Relaxed structures from a DFT study of HCHO adsorbed on Ni/Si-terminated NiSi(010) (axes b < a < c)

They can include metastable forms and reference structures, such as a clean host or a free molecule. Learned potentials proposed many of the starting structures, and made any amorphous part.

A slab (CH2Ni40OSi40), relaxed in rev-vdW-DF2 with the first 32 atoms held:
84
Lattice="11.2008 0 0 -5.6004 10.3126 0 0 0 22.5" pbc="T T F"
Ni 1.742 0.04 6
Ni 7.342 0.04 6
Si -0.473 0.931 6
Si 5.128 0.931 6
Ni 1.058 2.618 6
Ni 6.659 2.618 6
Si 3.273 3.509 6
Si 8.873 3.509 6
Ni 1.742 5.196 6
Ni 7.343 5.196 6
Si -0.473 6.087 6
Si 5.128 6.087 6
Ni 1.058 7.774 6
Ni 6.659 7.774 6
Si -2.328 8.666 6
Si 3.273 8.666 6
Si 2.328 1.647 7.682
Si 7.928 1.647 7.682
Ni -1.058 2.538 7.682
Ni 4.542 2.538 7.682
Si 0.473 4.225 7.682
Si 6.073 4.225 7.682
Ni -1.742 5.117 7.682
Ni 3.858 5.117 7.682
Si -3.273 6.803 7.682
Si 2.328 6.803 7.682
Ni -1.058 7.695 7.682
Ni 4.542 7.695 7.682
Si 0.473 9.382 7.682
Si 6.073 9.382 7.682
Ni -1.742 10.273 7.682
Ni 3.858 10.273 7.682
Ni 1.763 0.042 9.339
Si 5.141 0.924 9.349
Si 3.24 3.502 9.334
Si 5.173 6.101 9.309
Ni 6.683 7.798 9.347
Si 3.247 8.691 9.316
Ni 7.339 0.056 9.36
Si -0.465 0.952 9.354
Ni 1.047 2.634 9.373
Ni 6.672 2.622 9.388
Si 8.877 3.506 9.362
Ni 1.718 5.205 9.384
Ni 7.359 5.201 9.35
Si -0.486 6.103 9.367
Ni 1.035 7.787 9.359
Si -2.299 8.656 9.383
Ni 3.866 5.133 10.92
Ni 4.541 7.722 10.924
Si 2.357 1.616 11.022
Ni 4.531 2.521 10.993
Si 6.006 4.241 10.989
Ni -1.739 5.117 11.038
Si -3.269 6.798 11.048
Si 2.376 6.849 10.985
Si 6.07 9.4 11.009
Ni -1.714 10.257 11.042
Ni 3.884 10.274 11.009
Si 7.964 1.644 11.074
Ni -1.093 2.554 11.084
Si 0.431 4.228 11.071
Si 0.465 9.349 11.051
Ni -1.084 7.669 11.15
Ni 1.102 2.639 12.537
Ni 6.648 2.695 12.518
Ni 1.825 5.258 12.475
Ni 7.184 5.274 12.525
Ni 6.595 7.81 12.543
Ni 7.374 0.034 12.563
Ni 1.731 0.068 12.58
Si -0.379 0.915 12.639
Si 5.257 0.917 12.634
Si 3.22 3.497 12.617
Ni 1.121 7.788 12.572
Si 8.757 3.618 12.737
Si -0.346 6.039 12.747
Si 5.045 6.123 12.656
Si -2.462 8.645 12.695
Si 3.271 8.6 12.683
O -1.051 5.519 14.17
C -1.516 4.178 14.371
H -0.667 3.511 14.608
H -2.211 4.189 15.225

A slab (CH2Ni40OSi40), relaxed in rev-vdW-DF2 with the first 32 atoms held:
84
Lattice="11.2008 0 0 -5.6004 10.3126 0 0 0 22.5" pbc="T T F"
Ni 1.742 0.04 6
Ni 7.342 0.04 6
Si -0.473 0.931 6
Si 5.128 0.931 6
Ni 1.058 2.618 6
Ni 6.659 2.618 6
Si 3.273 3.509 6
Si 8.873 3.509 6
Ni 1.742 5.196 6
Ni 7.343 5.196 6
Si -0.473 6.087 6
Si 5.128 6.087 6
Ni 1.058 7.774 6
Ni 6.659 7.774 6
Si -2.328 8.666 6
Si 3.273 8.666 6
Si 2.328 1.647 7.682
Si 7.928 1.647 7.682
Ni -1.058 2.538 7.682
Ni 4.542 2.538 7.682
Si 0.473 4.225 7.682
Si 6.073 4.225 7.682
Ni -1.742 5.117 7.682
Ni 3.858 5.117 7.682
Si -3.273 6.803 7.682
Si 2.328 6.803 7.682
Ni -1.058 7.695 7.682
Ni 4.542 7.695 7.682
Si 0.473 9.382 7.682
Si 6.073 9.382 7.682
Ni -1.742 10.273 7.682
Ni 3.858 10.273 7.682
Si 5.163 0.926 9.332
Si 3.231 3.523 9.311
Ni 1.724 5.217 9.345
Si 5.152 6.114 9.319
Ni 1.041 7.78 9.34
Si -2.339 8.656 9.349
Ni 1.731 0.038 9.389
Ni 7.353 0.051 9.378
Si -0.475 0.934 9.365
Ni 1.042 2.63 9.357
Ni 6.686 2.632 9.38
Si 8.89 3.523 9.365
Ni 7.367 5.206 9.355
Si -0.497 6.08 9.378
Ni 6.662 7.791 9.354
Si 3.266 8.681 9.354
Ni 4.537 2.552 10.916
Ni 3.86 5.147 10.936
Si 2.402 1.661 10.983
Ni -1.056 2.545 11.049
Si 0.465 4.235 11.045
Si 6.029 4.272 10.983
Si -3.268 6.771 11.049
Si 2.32 6.814 11.017
Ni -1.087 7.672 11.043
Ni 4.511 7.692 11.018
Si 0.44 9.346 11.023
Ni -1.73 10.255 10.991
Si 7.976 1.669 11.073
Ni -1.717 5.094 11.136
Si 6.038 9.361 11.06
Ni 3.896 10.292 11.08
Ni 1.745 0.105 12.502
Ni 7.301 0.07 12.525
Ni 1.221 2.704 12.507
Ni 6.572 2.689 12.475
Si 5.18 0.927 12.603
Ni 1.795 5.227 12.558
Ni 7.288 5.204 12.573
Ni 1.057 7.802 12.583
Ni 6.634 7.77 12.564
Si -2.45 8.645 12.65
Si 3.16 8.652 12.631
Si -0.344 1.057 12.712
Si 3.357 3.54 12.662
Si 5.143 6.025 12.68
Si -0.356 6.065 12.703
Si 8.756 3.443 12.768
O 10.106 1.367 14.179
C 9.513 2.663 14.388
H -0.937 3.349 14.82
H 8.699 2.538 15.12
